Relaxed point defects in CdZnMg4Te2Se4 (P21)

Each is one defect in a periodic cell, named by the atoms that it adds and removes. Nearby atoms may have rearranged, and its site needn't be the most stable one. Unless it was free, the lattice is the bulk crystal's, which may come from another functional.

Cd in place of one Te atom (Cd5Mg16Se16Te7Zn4, charge -4), loosely relaxed in r2SCAN+rVV10:
48
Lattice="8.6011 -6.0347 0.0221 8.6011 6.0347 0.0221 0.0107 0 12.8545" pbc="T T T"
Cd 7.909 5.019 0.715
Te 14.103 1.561 1.139
Te 9.8 1.763 1.142
Zn 3.217 -0.01 1.187
Zn 11.852 0.183 1.242
Te 5.21 1.669 1.163
Te 9.618 -4.579 1.312
Cd 7.568 0.166 1.269
Mg 5.355 -2.782 3.273
Mg 9.769 -2.755 3.359
Se 3.218 -1.332 3.364
Se 11.865 -1.247 3.384
Mg 9.669 3.218 3.444
Mg 5.369 3.264 3.401
Se 7.555 -1.413 3.455
Se 7.519 4.616 3.498
Mg 3.23 0.235 5.398
Mg 7.548 0.229 5.419
Mg 16.146 0.302 5.36
Se 5.384 1.664 5.438
Se 13.989 1.765 5.449
Se 9.721 -4.278 5.471
Mg 11.866 0.263 5.462
Se 9.693 1.671 5.495
Se 7.525 4.729 7.322
Se 3.167 -1.335 7.433
Mg 5.364 -2.695 7.509
Mg 9.75 -2.701 7.548
Se 7.559 -1.31 7.478
Se 11.932 -1.302 7.509
Mg 5.429 3.216 7.546
Mg 9.632 3.231 7.612
Se 9.801 1.508 9.43
Se 5.303 1.555 9.434
Se 9.712 -4.329 9.492
Mg 16.243 0.116 9.53
Mg 7.553 0.318 9.547
Mg 3.186 0.156 9.58
Se 14.036 1.828 9.561
Mg 11.975 0.231 9.654
Cd 8.904 4.007 11.001
Cd 14.709 -1.032 11.463
Zn 6.803 2.438 11.718
Zn 5.304 -3.003 11.775
Te 3.209 -1.466 11.836
Te 7.384 -1.386 11.764
Cd 9.633 -3.029 11.858
Te 11.83 -1.363 11.941

Cd in place of one Te atom (Cd5Mg16Se16Te7Zn4, charge +1, atomic moments summing to 0.4 μB), relaxed in r2SCAN+rVV10:
48
Lattice="8.6011 -6.0347 0.0221 8.6011 6.0347 0.0221 0.0107 0 12.8545" pbc="T T T"
Te 5.236 1.759 1.048
Te 9.808 -4.354 1.102
Zn 3.24 0.021 1.191
Cd 7.471 0.015 1.165
Cd 16.098 0.089 1.219
Te 9.747 1.596 1.236
Te 13.908 1.788 1.16
Zn 11.914 0.147 1.501
Se 3.23 -1.272 3.275
Mg 9.693 -2.713 3.368
Se 7.51 -1.361 3.413
Mg 5.367 3.331 3.392
Mg 9.707 3.295 3.437
Se 7.541 4.671 3.401
Mg 5.351 -2.725 3.465
Se 11.836 -1.274 3.489
Mg 3.219 0.257 5.349
Se 9.681 -4.337 5.351
Mg 7.528 0.26 5.397
Mg 16.137 0.255 5.415
Se 5.371 1.691 5.37
Mg 11.821 0.283 5.522
Se 9.674 1.706 5.462
Se 13.979 1.688 5.489
Mg 9.658 -2.791 7.395
Se 3.237 -1.36 7.385
Se 7.507 -1.363 7.415
Mg 5.393 3.258 7.407
Se 7.523 4.693 7.431
Mg 5.361 -2.815 7.534
Se 11.827 -1.375 7.52
Mg 9.681 3.248 7.513
Se 9.653 -4.499 9.313
Mg 3.225 0.189 9.412
Mg 7.534 0.186 9.435
Se 5.374 1.629 9.429
Mg 11.804 0.166 9.521
Mg 16.04 0.233 9.462
Se 9.688 1.58 9.51
Se 13.891 1.661 9.664
Cd 9.825 -3.039 11.46
Zn 5.578 2.736 11.523
Zn 5.335 -2.968 11.684
Te 7.506 -1.462 11.654
Cd 9.7 3.04 11.723
Te 7.344 4.615 11.674
Te 3.309 -1.291 11.761
Cd 12.066 -1.519 12.337

Cd in place of one Te atom (Cd5Mg16Se16Te7Zn4, charge +3, atomic moments summing to 0.5 μB), relaxed in r2SCAN+rVV10:
48
Lattice="8.6011 -6.0347 0.0221 8.6011 6.0347 0.0221 0.0107 0 12.8545" pbc="T T T"
Cd 7.567 3.448 0.626
Te 13.861 1.745 1.027
Te 9.87 -4.381 1.131
Te 5.276 1.699 1.098
Zn 3.146 -0.14 1.195
Cd 7.477 -0.138 1.179
Zn 12.002 -0.062 1.212
Te 9.766 1.566 1.259
Cd 16.132 0.321 1.429
Se 3.283 -1.287 3.298
Se 11.801 -1.25 3.299
Mg 5.378 -2.782 3.393
Mg 9.69 -2.739 3.403
Se 7.516 -1.399 3.439
Se 7.527 4.565 3.372
Mg 5.256 3.29 3.472
Mg 9.799 3.284 3.509
Se 9.669 -4.344 5.383
Mg 3.225 0.292 5.357
Mg 7.518 0.275 5.393
Mg 11.822 0.297 5.38
Mg 16.136 0.261 5.399
Se 5.368 1.711 5.442
Se 13.992 1.674 5.417
Se 9.672 1.703 5.466
Mg 5.374 -2.73 7.406
Mg 9.672 -2.728 7.4
Se 3.236 -1.319 7.362
Se 7.517 -1.312 7.417
Se 11.814 -1.306 7.388
Se 7.512 4.728 7.438
Mg 5.345 3.324 7.452
Mg 9.686 3.323 7.461
Mg 16.093 0.551 9.139
Mg 3.265 0.267 9.335
Se 9.723 -4.38 9.397
Mg 7.492 0.25 9.423
Mg 11.824 0.291 9.355
Se 9.636 1.662 9.432
Se 5.385 1.751 9.519
Se 13.925 1.766 9.535
Zn 5.364 -2.958 11.574
Cd 9.764 -2.949 11.594
Te 7.46 -1.422 11.62
Zn 4.914 2.768 11.607
Te 3.339 -1.25 11.705
Te 11.993 -1.225 11.727
Cd 10.024 2.859 11.659

Cd in place of one Te atom (Cd5Mg16Se16Te7Zn4, charge -1, atomic moments summing to 0.5 μB), relaxed in r2SCAN+rVV10:
48
Lattice="8.6011 -6.0347 0.0221 8.6011 6.0347 0.0221 0.0107 0 12.8545" pbc="T T T"
Te 5.117 1.949 0.864
Cd 7.311 0.212 1.131
Te 9.663 -4.427 1.16
Cd 16.011 -0.024 1.173
Zn 3.24 0.154 1.231
Te 13.83 1.718 1.194
Te 9.712 1.615 1.311
Zn 11.777 -0.011 1.445
Se 3.21 -1.271 3.282
Mg 5.257 3.257 3.295
Mg 5.347 -2.73 3.438
Mg 9.635 -2.741 3.364
Se 7.476 -1.32 3.361
Se 7.436 4.637 3.45
Mg 9.649 3.337 3.459
Se 11.761 -1.292 3.563
Se 5.36 1.627 5.286
Se 9.645 -4.372 5.381
Mg 3.195 0.217 5.376
Mg 7.532 0.224 5.396
Mg 16.103 0.211 5.465
Mg 11.803 0.298 5.544
Se 9.652 1.73 5.5
Se 13.973 1.712 5.514
Mg 5.419 3.195 7.299
Mg 9.7 -2.823 7.434
Se 7.554 -1.369 7.44
Se 3.233 -1.363 7.452
Se 11.872 -1.416 7.454
Se 7.557 4.665 7.504
Mg 5.387 -2.807 7.593
Mg 9.72 3.166 7.641
Se 5.49 1.588 9.297
Se 9.713 -4.425 9.421
Mg 7.652 0.191 9.492
Mg 3.283 0.252 9.468
Se 9.934 1.385 9.548
Mg 16.15 0.246 9.571
Mg 12.115 -0.233 9.736
Se 13.972 1.655 9.679
Zn 13.819 -2.372 10.59
Cd 9.843 -2.85 11.618
Te 7.541 4.495 11.649
Zn 5.314 -3.003 11.723
Te 7.419 -1.433 11.713
Cd 9.849 2.926 11.712
Te 3.335 -1.273 11.806
Cd 12.159 -1.573 12.374

Cd in place of one Te atom (Cd5Mg16Se16Te7Zn4, charge -3, atomic moments summing to 0.4 μB), relaxed in r2SCAN+rVV10:
48
Lattice="8.6011 -6.0347 0.0221 8.6011 6.0347 0.0221 0.0107 0 12.8545" pbc="T T T"
Te 9.81 -4.211 0.944
Te 5.288 1.79 1.035
Cd 7.42 0.051 1.246
Cd 16.214 0.134 1.165
Te 13.896 1.745 1.242
Zn 11.905 -0.041 1.295
Zn 3.239 0.207 1.262
Te 9.776 1.578 1.325
Mg 9.758 -2.777 3.296
Se 3.207 -1.268 3.308
Mg 5.326 3.265 3.339
Mg 9.651 3.322 3.444
Se 7.488 4.699 3.432
Mg 5.362 -2.707 3.459
Se 7.566 -1.404 3.505
Se 11.837 -1.268 3.527
Se 9.682 -4.375 5.336
Mg 3.228 0.225 5.396
Se 5.385 1.653 5.365
Mg 7.541 0.22 5.478
Mg 16.117 0.242 5.46
Mg 11.808 0.292 5.509
Se 9.654 1.741 5.507
Se 13.973 1.732 5.541
Mg 9.684 -2.865 7.444
Se 11.809 -1.407 7.39
Mg 5.358 3.215 7.431
Se 3.229 -1.361 7.451
Se 7.541 -1.391 7.501
Se 7.498 4.668 7.455
Mg 9.669 3.235 7.628
Mg 5.365 -2.813 7.656
Se 9.566 -4.631 9.292
Se 5.463 1.502 9.327
Mg 3.23 0.239 9.514
Se 9.823 1.519 9.535
Mg 7.644 0.146 9.6
Mg 15.938 0.135 9.609
Se 13.828 1.65 9.716
Mg 11.886 -0.322 9.811
Zn 13.696 -2.323 10.498
Cd 10.04 -2.362 10.765
Zn 5.285 -2.99 11.754
Te 7.43 -1.531 11.783
Cd 9.751 2.995 11.756
Te 7.434 4.489 11.756
Te 3.302 -1.275 11.856
Cd 12.128 -1.835 12.452

Zn in place of one Se atom (Cd4Mg16Se15Te8Zn5, charge +4), loosely relaxed in r2SCAN+rVV10:
48
Lattice="8.6011 -6.0347 0.0221 8.6011 6.0347 0.0221 0.0107 0 12.8545" pbc="T T T"
Zn 11.822 -3.185 0.652
Zn 11.914 0.566 0.687
Te 5.441 1.685 1.081
Te 9.692 -4.463 1.166
Cd 7.735 -0.308 1.204
Cd 15.845 -0.236 1.198
Zn 3.308 -0.102 1.235
Te 14.037 1.839 1.164
Te 9.717 1.599 1.364
Se 3.243 -1.193 3.365
Mg 9.061 -3.166 3.515
Mg 5.258 -2.706 3.516
Mg 5.996 2.877 3.518
Mg 9.786 3.376 3.52
Se 7.618 4.751 3.509
Se 7.41 -1.316 3.552
Mg 3.225 0.267 5.475
Se 14.001 1.721 5.506
Se 9.612 1.771 5.492
Se 9.661 -4.381 5.562
Mg 7.542 0.237 5.612
Mg 16.104 0.229 5.624
Se 5.383 1.661 5.568
Mg 11.791 0.595 5.818
Se 11.821 -1.335 7.408
Mg 9.653 -2.729 7.534
Se 3.239 -1.346 7.458
Mg 5.38 3.311 7.546
Mg 5.383 -2.736 7.568
Se 7.523 -1.337 7.576
Mg 9.664 3.335 7.58
Se 7.499 4.703 7.573
Se 9.716 -4.442 9.429
Mg 11.84 0.295 9.358
Mg 3.254 0.209 9.477
Mg 16.09 0.344 9.506
Mg 7.501 0.38 9.452
Se 9.713 1.628 9.502
Se 5.321 1.73 9.569
Se 13.931 1.714 9.637
Cd 9.536 -2.969 11.515
Zn 5.561 3.069 11.533
Zn 5.332 -2.965 11.634
Te 7.375 -1.347 11.618
Te 7.572 4.624 11.639
Te 3.32 -1.313 11.817
Te 11.952 -1.321 11.758
Cd 9.786 2.954 11.757

Zn in place of one Se atom (Cd4Mg16Se15Te8Zn5, charge -2), loosely relaxed in r2SCAN+rVV10:
48
Lattice="8.6011 -6.0347 0.0221 8.6011 6.0347 0.0221 0.0107 0 12.8545" pbc="T T T"
Te 9.869 1.534 1.071
Te 14.144 1.461 1.084
Te 5.229 1.794 1.097
Zn 11.983 0.01 1.156
Zn 3.234 0.122 1.186
Cd 7.448 0.125 1.18
Te 9.504 -4.743 1.298
Cd 7.527 4.689 1.571
Se 3.554 -1.252 3.228
Mg 10.001 3.401 3.176
Mg 5.501 -2.894 3.271
Mg 9.679 -2.868 3.333
Se 11.715 -1.292 3.264
Se 7.573 -1.399 3.36
Mg 5.476 3.731 3.421
Zn 7.966 4.638 4.045
Mg 11.777 0.237 5.336
Mg 3.185 0.296 5.27
Mg 7.494 0.276 5.302
Se 9.661 1.695 5.268
Se 5.374 1.782 5.312
Se 9.626 -4.284 5.494
Se 13.857 1.799 5.509
Mg 15.95 0.293 5.755
Mg 9.578 3.364 7.231
Se 7.478 -1.277 7.405
Se 11.846 -1.309 7.422
Se 3.153 -1.241 7.375
Mg 5.376 3.254 7.43
Mg 5.29 -2.671 7.512
Mg 9.665 -2.703 7.494
Se 7.447 4.744 7.76
Se 9.688 1.633 9.247
Se 9.657 -4.324 9.517
Mg 3.169 0.244 9.471
Mg 7.501 0.274 9.455
Mg 11.846 0.255 9.462
Se 5.318 1.67 9.495
Se 13.916 1.805 9.614
Mg 16.069 0.386 9.688
Cd 9.741 2.976 11.536
Zn 5.347 2.996 11.596
Te 7.455 4.541 11.645
Te 7.444 -1.41 11.677
Te 11.898 -1.378 11.729
Zn 5.333 -3.023 11.818
Te 3.318 -1.317 11.778
Cd 9.69 -3.092 11.935

Zn in place of one Se atom (Cd4Mg16Se15Te8Zn5, charge -4), relaxed in r2SCAN+rVV10:
48
Lattice="8.6011 -6.0347 0.0221 8.6011 6.0347 0.0221 0.0107 0 12.8545" pbc="T T T"
Te 5.186 1.705 0.954
Cd 7.489 0.133 1.096
Zn 12.016 0.059 1.149
Te 9.88 1.572 1.062
Te 14.115 1.62 1.109
Zn 3.136 0.082 1.157
Te 9.502 -4.596 1.255
Cd 7.533 5.105 2.508
Se 3.243 -1.38 3.159
Se 11.847 -1.406 3.153
Mg 5.412 -2.739 3.312
Mg 9.65 -2.738 3.323
Se 7.526 -1.262 3.348
Mg 5.385 3.123 3.457
Mg 9.709 3.122 3.466
Zn 7.546 3.761 4.692
Mg 7.536 0.808 5.022
Mg 2.862 0.029 5.297
Mg 12.216 0.018 5.285
Se 9.593 -4.217 5.442
Se 4.988 1.389 5.404
Se 10.085 1.37 5.386
Se 14.071 1.817 5.461
Mg 16.134 0.137 5.579
Mg 9.416 3.379 6.943
Mg 5.637 3.379 6.972
Se 7.518 -1.147 7.267
Mg 5.389 -2.624 7.445
Mg 9.673 -2.609 7.435
Se 3.101 -1.382 7.451
Se 11.979 -1.373 7.451
Se 7.514 4.903 7.933
Se 9.66 1.709 9.226
Mg 3.257 0.349 9.362
Mg 7.503 0.32 9.35
Mg 11.851 0.349 9.361
Se 5.402 1.813 9.366
Se 9.695 -4.264 9.477
Se 13.958 1.855 9.604
Mg 16.112 0.392 9.924
Zn 5.432 3.101 11.488
Cd 9.618 3.056 11.508
Te 7.46 -1.385 11.581
Te 3.261 -1.262 11.694
Te 11.947 -1.268 11.678
Zn 5.302 -2.933 11.762
Cd 9.765 -3 11.851
Te 7.437 4.684 12.073

Zn in place of one Se atom (Cd4Mg16Se15Te8Zn5, charge +3, atomic moments summing to 0.5 μB), relaxed in r2SCAN+rVV10:
48
Lattice="8.6011 -6.0347 0.0221 8.6011 6.0347 0.0221 0.0107 0 12.8545" pbc="T T T"
Zn 11.925 0.137 0.958
Te 5.298 1.719 1.033
Te 13.927 1.726 1.143
Te 9.823 -4.403 1.157
Zn 3.299 -0.087 1.202
Cd 7.586 -0.127 1.198
Cd 16.008 -0.074 1.209
Te 9.79 1.51 1.326
Zn 11.83 -2.534 1.391
Se 3.243 -1.243 3.326
Mg 5.815 3.012 3.417
Mg 9.216 -3.038 3.456
Mg 5.274 -2.763 3.454
Se 7.402 -1.336 3.499
Mg 9.78 3.306 3.461
Se 7.631 4.715 3.472
Mg 3.228 0.243 5.424
Se 9.69 -4.349 5.502
Mg 7.511 0.257 5.525
Se 5.357 1.702 5.48
Se 9.626 1.747 5.479
Se 14.006 1.706 5.491
Mg 16.138 0.239 5.553
Mg 11.802 0.574 5.853
Se 3.241 -1.344 7.443
Mg 5.398 -2.739 7.544
Mg 9.653 -2.739 7.516
Se 7.527 -1.321 7.51
Se 11.829 -1.339 7.466
Mg 5.391 3.29 7.517
Se 7.504 4.714 7.525
Mg 9.657 3.324 7.558
Se 9.689 -4.458 9.408
Mg 11.853 0.308 9.443
Mg 3.257 0.227 9.469
Mg 7.509 0.294 9.479
Mg 16.091 0.28 9.529
Se 9.693 1.615 9.478
Se 5.364 1.704 9.539
Se 13.962 1.719 9.615
Cd 9.601 -3.002 11.541
Zn 5.485 3.054 11.533
Zn 5.302 -3.007 11.652
Te 7.375 -1.41 11.669
Te 11.941 -1.405 11.674
Te 7.549 4.588 11.689
Te 3.306 -1.333 11.786
Cd 9.781 2.916 11.755

Zn in place of one Se atom (Cd4Mg16Se15Te8Zn5, charge -1, atomic moments summing to 0.3 μB), loosely relaxed in r2SCAN+rVV10:
48
Lattice="8.6011 -6.0347 0.0221 8.6011 6.0347 0.0221 0.0107 0 12.8545" pbc="T T T"
Te 5.195 1.669 0.966
Te 14.101 1.476 1.123
Te 9.802 1.604 1.129
Zn 3.175 0.025 1.184
Cd 7.475 0.061 1.171
Zn 11.919 0.06 1.179
Te 9.482 -4.769 1.318
Cd 7.365 4.887 1.471
Mg 5.32 3.444 3.141
Mg 5.444 -2.874 3.319
Mg 9.67 -2.853 3.337
Se 3.421 -1.28 3.274
Se 11.72 -1.281 3.261
Mg 9.827 3.426 3.255
Se 7.546 -1.404 3.38
Zn 7.599 4.722 4.007
Mg 3.298 0.321 5.308
Mg 7.561 0.286 5.313
Mg 11.848 0.279 5.331
Se 5.459 1.821 5.256
Se 9.698 1.762 5.306
Se 9.781 -4.219 5.524
Se 13.981 1.754 5.517
Mg 16.214 0.408 5.843
Se 3.212 -1.256 7.377
Se 7.517 -1.274 7.402
Se 11.893 -1.259 7.418
Mg 5.421 3.31 7.382
Mg 9.659 3.319 7.368
Mg 5.342 -2.696 7.514
Mg 9.728 -2.653 7.547
Se 7.533 4.745 7.742
Se 9.695 1.581 9.308
Se 5.321 1.696 9.436
Se 9.682 -4.344 9.508
Mg 3.201 0.235 9.467
Mg 11.872 0.241 9.5
Mg 7.481 0.265 9.461
Se 13.93 1.794 9.629
Mg 16.082 0.39 9.675
Zn 5.306 3.009 11.532
Cd 9.718 2.967 11.553
Te 7.426 4.521 11.598
Te 7.45 -1.446 11.669
Zn 5.344 -3.034 11.812
Te 3.306 -1.359 11.764
Te 11.855 -1.379 11.785
Cd 9.672 -3.146 11.918

Zn in place of one Se atom (Cd4Mg16Se15Te8Zn5, charge -3, atomic moments summing to 0.3 μB), loosely relaxed in r2SCAN+rVV10:
48
Lattice="8.6011 -6.0347 0.0221 8.6011 6.0347 0.0221 0.0107 0 12.8545" pbc="T T T"
Te 5.208 1.761 1.012
Zn 3.179 0.105 1.143
Zn 11.958 0.095 1.142
Cd 7.484 0.158 1.128
Te 9.845 1.636 1.109
Te 14.102 1.58 1.081
Te 9.516 -4.632 1.202
Cd 7.535 5.116 2.277
Se 11.749 -1.351 3.164
Se 3.31 -1.323 3.175
Mg 5.397 -2.787 3.26
Mg 9.651 -2.815 3.272
Se 7.529 -1.36 3.317
Mg 5.34 3.349 3.434
Mg 9.752 3.272 3.454
Zn 7.552 3.921 4.635
Mg 7.558 0.352 5.246
Mg 3.049 0.108 5.297
Mg 12.075 0.058 5.293
Se 9.65 -4.268 5.413
Se 9.922 1.418 5.369
Se 5.208 1.466 5.359
Se 13.988 1.806 5.44
Mg 16.086 0.255 5.551
Mg 5.574 3.344 7.121
Mg 9.488 3.348 7.065
Mg 9.7 -2.694 7.439
Se 11.941 -1.369 7.434
Se 3.134 -1.345 7.422
Se 7.524 -1.253 7.37
Mg 5.353 -2.68 7.463
Se 7.522 4.893 7.81
Se 9.666 1.714 9.254
Mg 3.26 0.329 9.393
Mg 7.508 0.324 9.407
Mg 11.837 0.32 9.388
Se 5.395 1.811 9.397
Se 9.697 -4.304 9.471
Se 13.945 1.821 9.591
Mg 16.104 0.374 9.833
Zn 5.419 3.107 11.537
Cd 9.645 3.087 11.539
Te 7.452 -1.373 11.625
Te 3.306 -1.269 11.703
Te 11.926 -1.277 11.696
Zn 5.324 -2.965 11.753
Cd 9.745 -3.005 11.827
Te 7.44 4.693 11.966

Zn in place of one Se atom (Cd4Mg16Se15Te8Zn5, charge -5, atomic moments summing to 0.3 μB), loosely relaxed in r2SCAN+rVV10:
48
Lattice="8.6011 -6.0347 0.0221 8.6011 6.0347 0.0221 0.0107 0 12.8545" pbc="T T T"
Te 5.194 1.702 0.951
Cd 7.489 0.119 1.125
Zn 12.021 0.072 1.146
Te 9.872 1.571 1.053
Te 14.113 1.651 1.093
Te 9.493 -4.55 1.236
Zn 3.118 0.109 1.159
Cd 7.505 5.155 2.609
Se 3.207 -1.408 3.122
Se 11.868 -1.426 3.12
Mg 5.423 -2.703 3.309
Mg 9.634 -2.704 3.323
Se 7.524 -1.206 3.411
Mg 5.398 3.092 3.471
Mg 9.682 3.078 3.486
Zn 7.538 3.715 4.753
Mg 7.533 0.894 5.23
Mg 2.784 -0.018 5.271
Mg 12.293 -0.032 5.266
Se 4.9 1.34 5.345
Se 10.165 1.316 5.349
Se 9.571 -4.203 5.426
Se 14.083 1.835 5.446
Mg 16.124 0.132 5.596
Mg 5.803 3.26 6.944
Mg 9.252 3.253 6.94
Se 7.52 -1.196 7.293
Mg 5.35 -2.618 7.437
Mg 9.714 -2.602 7.42
Se 3.036 -1.421 7.436
Se 12.057 -1.429 7.433
Se 7.507 5.006 7.953
Se 9.697 1.674 9.24
Mg 3.241 0.34 9.31
Mg 7.509 0.349 9.304
Mg 11.891 0.315 9.313
Se 5.394 1.797 9.372
Se 9.718 -4.228 9.482
Se 13.938 1.886 9.609
Mg 16.113 0.453 9.94
Zn 5.457 3.088 11.484
Cd 9.627 3.055 11.493
Te 7.45 -1.354 11.571
Te 3.234 -1.216 11.677
Te 12 -1.244 11.663
Zn 5.268 -2.896 11.765
Cd 9.791 -2.942 11.849
Te 7.45 4.687 12.05

Zn in place of one Te atom (Cd4Mg16Se16Te7Zn5, charge +2), relaxed in r2SCAN+rVV10:
48
Lattice="8.6011 -6.0347 0.0221 8.6011 6.0347 0.0221 0.0107 0 12.8545" pbc="T T T"
Zn 7.433 3.495 0.212
Te 13.94 1.653 1.022
Cd 16.158 -0.018 1.123
Te 5.339 1.698 1.128
Te 9.797 -4.434 1.154
Cd 7.531 -0.12 1.181
Zn 3.222 -0.031 1.2
Zn 11.924 -0.003 1.24
Te 9.766 1.584 1.253
Se 3.302 -1.299 3.273
Se 11.816 -1.288 3.307
Mg 5.396 -2.816 3.358
Mg 9.691 -2.767 3.404
Se 7.525 -1.404 3.448
Se 7.544 4.613 3.384
Mg 5.333 3.315 3.461
Mg 9.76 3.307 3.465
Mg 3.243 0.269 5.342
Se 9.686 -4.35 5.412
Mg 7.531 0.282 5.397
Mg 11.816 0.275 5.376
Mg 16.136 0.258 5.367
Se 5.373 1.719 5.45
Se 13.982 1.678 5.429
Se 9.684 1.72 5.457
Mg 5.369 -2.732 7.42
Mg 9.674 -2.737 7.426
Se 3.237 -1.304 7.387
Se 7.519 -1.304 7.436
Se 11.804 -1.287 7.431
Se 7.507 4.734 7.444
Mg 5.339 3.329 7.465
Mg 9.684 3.321 7.469
Mg 16.086 0.542 9.156
Se 9.718 -4.389 9.427
Mg 3.275 0.266 9.386
Mg 7.502 0.269 9.447
Mg 11.8 0.308 9.419
Se 9.626 1.714 9.486
Se 5.391 1.774 9.55
Se 13.922 1.767 9.556
Zn 5.349 -2.965 11.625
Cd 9.766 -2.968 11.648
Te 7.462 -1.43 11.623
Te 3.333 -1.257 11.736
Zn 4.987 2.82 11.658
Cd 9.849 3.007 11.722
Te 11.978 -1.236 11.761

Zn in place of one Te atom (Cd4Mg16Se16Te7Zn5, charge +4), loosely relaxed in r2SCAN+rVV10:
48
Lattice="8.6011 -6.0347 0.0221 8.6011 6.0347 0.0221 0.0107 0 12.8545" pbc="T T T"
Te 13.793 1.783 1.013
Te 9.917 -4.36 1.11
Cd 7.465 -0.222 1.12
Te 5.235 1.77 1.058
Zn 3.105 -0.202 1.187
Zn 12.081 -0.162 1.205
Te 9.79 1.64 1.196
Cd 16.121 0.512 1.539
Zn 7.53 2.751 1.601
Se 3.337 -1.236 3.311
Se 11.753 -1.2 3.318
Se 7.529 4.551 3.263
Mg 5.395 -2.765 3.397
Mg 9.683 -2.73 3.393
Se 7.524 -1.368 3.415
Mg 5.156 3.335 3.512
Mg 9.903 3.332 3.522
Se 9.661 -4.352 5.351
Mg 3.241 0.331 5.375
Mg 7.524 0.289 5.392
Mg 11.807 0.339 5.404
Mg 16.139 0.269 5.447
Se 5.386 1.736 5.427
Se 9.659 1.739 5.433
Se 14.005 1.665 5.393
Se 3.249 -1.317 7.337
Mg 5.385 -2.726 7.387
Mg 9.655 -2.726 7.375
Se 7.514 -1.3 7.4
Se 11.801 -1.313 7.359
Mg 5.338 3.342 7.438
Mg 9.695 3.347 7.436
Se 7.51 4.722 7.426
Mg 16.08 0.559 9.111
Mg 3.265 0.282 9.29
Mg 11.815 0.296 9.302
Se 9.715 -4.389 9.361
Mg 7.483 0.276 9.394
Se 9.635 1.667 9.382
Se 5.379 1.767 9.49
Se 13.912 1.764 9.513
Cd 9.757 -2.965 11.545
Zn 5.363 -2.949 11.534
Zn 4.881 2.812 11.538
Te 7.466 -1.429 11.566
Cd 10.151 2.822 11.577
Te 3.362 -1.212 11.681
Te 11.955 -1.197 11.695

Zn in place of one Te atom (Cd4Mg16Se16Te7Zn5, charge -2), relaxed in r2SCAN+rVV10:
48
Lattice="8.6011 -6.0347 0.0221 8.6011 6.0347 0.0221 0.0107 0 12.8545" pbc="T T T"
Te 9.808 -4.178 0.926
Te 5.244 1.903 0.878
Cd 16.196 0.178 1.126
Cd 7.375 0.118 1.157
Zn 3.244 0.219 1.179
Te 13.842 1.693 1.228
Te 9.795 1.517 1.314
Zn 11.872 -0.199 1.391
Mg 9.716 -2.765 3.304
Se 3.221 -1.232 3.25
Mg 5.349 3.287 3.272
Mg 5.353 -2.715 3.425
Se 7.53 -1.365 3.42
Mg 9.686 3.315 3.402
Se 7.521 4.703 3.37
Se 11.83 -1.314 3.61
Se 9.668 -4.368 5.349
Se 5.402 1.657 5.311
Mg 3.229 0.235 5.363
Mg 7.546 0.206 5.435
Mg 16.116 0.226 5.425
Se 9.665 1.739 5.486
Se 13.973 1.726 5.521
Mg 11.816 0.289 5.574
Mg 9.686 -2.846 7.44
Se 3.238 -1.344 7.448
Mg 5.405 3.204 7.371
Se 7.516 -1.392 7.481
Se 11.855 -1.422 7.486
Se 7.526 4.699 7.471
Mg 9.685 3.218 7.614
Mg 5.348 -2.861 7.659
Se 9.656 -4.43 9.422
Se 5.439 1.644 9.389
Mg 7.563 0.193 9.538
Mg 3.236 0.275 9.484
Se 9.816 1.451 9.498
Mg 16.098 0.251 9.57
Se 13.825 1.528 9.712
Mg 11.84 -0.4 9.864
Zn 5.27 3.546 11.016
Cd 9.982 -2.261 11.202
Zn 5.242 -3.082 11.736
Te 7.305 -1.488 11.712
Cd 9.839 2.877 11.738
Te 7.644 4.559 11.68
Te 3.309 -1.296 11.801
Zn 12.179 -1.49 12.344

Zn in place of one Te atom (Cd4Mg16Se16Te7Zn5, charge -4), loosely relaxed in r2SCAN+rVV10:
48
Lattice="8.6011 -6.0347 0.0221 8.6011 6.0347 0.0221 0.0107 0 12.8545" pbc="T T T"
Cd 16.257 -0.64 0.871
Te 5.236 1.612 1.12
Te 9.796 1.714 1.055
Zn 3.212 -0.023 1.163
Cd 7.576 0.112 1.236
Zn 11.859 0.137 1.161
Te 14.039 1.646 1.176
Te 9.666 -4.516 1.274
Mg 5.343 -2.761 3.333
Se 11.879 -1.267 3.343
Mg 5.379 3.242 3.341
Mg 9.77 -2.762 3.366
Se 3.196 -1.333 3.356
Mg 9.679 3.182 3.366
Se 7.56 -1.417 3.453
Se 7.533 4.592 3.535
Mg 3.224 0.225 5.39
Mg 7.556 0.226 5.41
Mg 11.886 0.228 5.433
Mg 16.16 0.25 5.431
Se 5.385 1.664 5.417
Se 9.719 -4.3 5.461
Se 9.716 1.65 5.451
Se 14.005 1.732 5.464
Se 3.183 -1.349 7.425
Se 7.58 -1.347 7.446
Se 7.569 4.704 7.421
Mg 5.372 -2.723 7.521
Mg 9.768 -2.748 7.544
Se 11.94 -1.321 7.498
Mg 5.455 3.212 7.532
Mg 9.667 3.175 7.58
Se 5.354 1.496 9.404
Se 9.731 -4.356 9.499
Mg 7.606 0.248 9.509
Se 9.774 1.55 9.49
Mg 3.196 0.143 9.577
Mg 11.952 0.249 9.635
Se 14.021 1.815 9.569
Mg 16.237 0.103 9.663
Cd 8.75 3.988 11.377
Zn 14.898 -0.956 11.56
Zn 6.384 2.654 11.566
Te 7.394 -1.417 11.728
Zn 5.277 -2.979 11.751
Cd 9.752 -2.904 11.813
Te 3.143 -1.48 11.815
Te 12.082 -1.409 11.867
